Relaxed structures: Bi(0001) on ZrO2(101) (tetragonal zirconia structure)

The metal film is strained to fit the substrate, and the learned potential PET-MAD placed it. DFT then relaxed the substrate's upper half and the film's two nearest planes, with the rest of the film rigid.

The strained film alone (42 Bi atoms), relaxed in r2SCAN+rVV10:
42
Lattice="-6.3211 10.7805 0 -6.3211 -10.7805 0 0 0 30.9201" pbc="T T F"
Bi -7.191 -8.447 15.795
Bi -6.289 -3.816 15.804
Bi -1.747 -2.266 15.796
Bi -9.897 -0.754 15.815
Bi -5.37 0.773 15.81
Bi -8.983 3.866 15.799
Bi -4.469 5.425 15.814
Bi -5.37 -6.391 17.314
Bi -4.447 -1.793 17.334
Bi -8.077 1.29 17.331
Bi -3.569 2.842 17.33
Bi -7.184 5.926 17.314
Bi -6.271 10.557 17.341
Bi -8.983 -3.315 17.355
Bi -8.055 -5.899 19.619
Bi -3.54 -4.359 19.619
Bi -7.152 -1.278 19.619
Bi -2.637 0.262 19.619
Bi -10.764 1.802 19.619
Bi -6.249 3.342 19.619
Bi -5.346 7.962 19.619
Bi -7.152 -8.465 21.232
Bi -6.249 -3.845 21.232
Bi -1.734 -2.305 21.232
Bi -9.861 -0.765 21.232
Bi -5.346 0.775 21.232
Bi -8.958 3.855 21.232
Bi -4.443 5.395 21.232
Bi -5.346 -6.412 23.63
Bi -8.958 -3.332 23.63
Bi -4.443 -1.792 23.63
Bi -8.055 1.288 23.63
Bi -3.54 2.828 23.63
Bi -7.152 5.909 23.63
Bi -6.249 10.529 23.63
Bi -8.055 -5.899 25.243
Bi -3.54 -4.359 25.243
Bi -7.152 -1.278 25.243
Bi -2.637 0.262 25.243
Bi -10.764 1.802 25.243
Bi -6.249 3.342 25.243
Bi -5.346 7.962 25.243

The substrate's slab alone (72 O and 36 Zr atoms), relaxed in r2SCAN+rVV10:
108
Lattice="-6.3211 10.7805 0 -6.3211 -10.7805 0 0 0 30.9201" pbc="T T F"
O -7.342 -8.796 5.5
O -7.342 -5.202 5.5
O -7.342 -1.609 5.5
O -1.021 -1.609 5.5
O -7.342 1.985 5.5
O -7.342 5.578 5.5
O -4.515 -7.143 5.751
O -4.515 -3.549 5.751
O -10.836 0.044 5.751
O -4.515 0.044 5.751
O -4.515 3.638 5.751
O -4.515 7.231 5.751
Zr -5.489 -8.908 6.36
Zr -5.489 -5.314 6.36
Zr -5.489 -1.721 6.36
Zr -5.489 1.873 6.36
Zr -5.489 5.466 6.36
Zr -5.489 9.06 6.36
Zr -8.568 -3.668 6.455
Zr -2.247 -3.668 6.455
Zr -8.568 -0.074 6.455
Zr -2.247 -0.074 6.455
Zr -8.568 3.52 6.455
Zr -2.247 3.519 6.455
O -9.403 -5.397 7.049
O -9.403 -1.803 7.049
O -3.082 -1.803 7.049
O -9.403 1.79 7.049
O -3.082 1.79 7.049
O -9.403 5.384 7.049
O -6.687 -7.078 7.276
O -6.687 -3.484 7.276
O -6.687 0.109 7.276
O -0.366 0.109 7.276
O -6.687 3.703 7.276
O -6.687 7.296 7.276
O -5.256 -8.886 8.438
O -5.257 -5.293 8.438
O -11.578 -1.7 8.438
O -5.256 -1.7 8.438
O -5.257 1.894 8.438
O -5.256 5.487 8.438
O -8.82 -3.594 8.737
O -2.499 -3.594 8.737
O -8.82 0 8.737
O -2.499 0 8.737
O -8.82 3.594 8.737
O -2.499 3.594 8.737
Zr -6.514 -7.187 9.327
Zr -3.353 -5.39 9.327
Zr -6.514 -3.594 9.327
Zr -9.674 -1.797 9.327
Zr -3.353 -1.797 9.327
Zr -6.514 0 9.327
Zr -0.193 0 9.327
Zr -9.674 1.797 9.327
Zr -3.353 1.797 9.327
Zr -6.514 3.594 9.327
Zr -3.353 5.39 9.327
Zr -6.514 7.187 9.327
O -7.405 -5.387 9.935
O -7.405 -1.793 9.935
O -1.084 -1.793 9.935
O -7.405 1.8 9.935
O -1.084 1.8 9.935
O -7.405 5.394 9.935
O -4.619 -7.09 10.213
O -4.619 -3.496 10.213
O -10.94 0.097 10.213
O -4.619 0.098 10.213
O -4.619 3.691 10.213
O -4.619 7.285 10.213
O -9.519 -5.284 11.379
O -3.198 -5.284 11.379
O -9.519 -1.69 11.379
O -3.198 -1.69 11.379
O -9.519 1.903 11.379
O -3.198 1.903 11.379
O -6.782 -7.188 11.605
O -6.782 -3.595 11.605
O -6.782 -0.001 11.605
O -0.461 -0.001 11.605
O -6.782 3.593 11.605
O -6.782 7.186 11.605
Zr -7.636 -5.45 12.194
Zr -7.636 -1.856 12.194
Zr -1.315 -1.856 12.194
Zr -7.636 1.737 12.194
Zr -1.315 1.737 12.194
Zr -7.636 5.331 12.194
Zr -4.395 -7.122 12.296
Zr -4.395 -3.528 12.296
Zr -10.716 0.065 12.296
Zr -4.395 0.065 12.296
Zr -4.395 3.659 12.296
Zr -4.395 7.252 12.296
O -5.363 -8.943 12.909
O -5.363 -5.35 12.909
O -5.363 -1.756 12.909
O -5.363 1.837 12.909
O -5.363 5.431 12.909
O -5.363 9.024 12.909
O -8.853 -3.426 13.143
O -2.532 -3.426 13.143
O -8.853 0.167 13.143
O -2.532 0.167 13.143
O -8.853 3.761 13.143
O -2.532 3.761 13.143

The strained film alone (42 Bi atoms), relaxed in r2SCAN+rVV10:
42
Lattice="-6.3211 10.7805 0 -6.3211 -10.7805 0 0 0 30.9201" pbc="T T F"
Bi -6.845 -3.93 15.512
Bi -2.33 -2.39 15.512
Bi -10.458 -0.85 15.512
Bi -5.942 0.69 15.512
Bi -1.427 2.23 15.512
Bi -9.555 3.77 15.512
Bi -5.039 5.31 15.512
Bi -5.937 -6.5 17.034
Bi -9.549 -3.42 17.034
Bi -5.034 -1.88 17.034
Bi -0.519 -0.34 17.034
Bi -8.646 1.2 17.034
Bi -4.131 2.74 17.034
Bi -7.743 5.82 17.034
Bi -8.616 -6.011 19.365
Bi -4.101 -4.471 19.365
Bi -7.713 -1.391 19.365
Bi -3.198 0.149 19.365
Bi -11.325 1.689 19.365
Bi -6.81 3.229 19.365
Bi -5.907 7.849 19.365
Bi -6.81 -3.958 20.978
Bi -2.295 -2.418 20.978
Bi -10.422 -0.878 20.978
Bi -5.907 0.662 20.978
Bi -1.392 2.202 20.978
Bi -9.519 3.742 20.978
Bi -5.004 5.283 20.978
Bi -5.907 -6.525 23.376
Bi -9.519 -3.445 23.376
Bi -5.004 -1.905 23.376
Bi -0.489 -0.364 23.376
Bi -8.616 1.176 23.376
Bi -4.101 2.716 23.376
Bi -7.713 5.796 23.376
Bi -8.616 -6.011 24.989
Bi -4.101 -4.471 24.989
Bi -7.713 -1.391 24.989
Bi -3.198 0.149 24.989
Bi -11.325 1.689 24.989
Bi -6.81 3.229 24.989
Bi -5.907 7.849 24.989
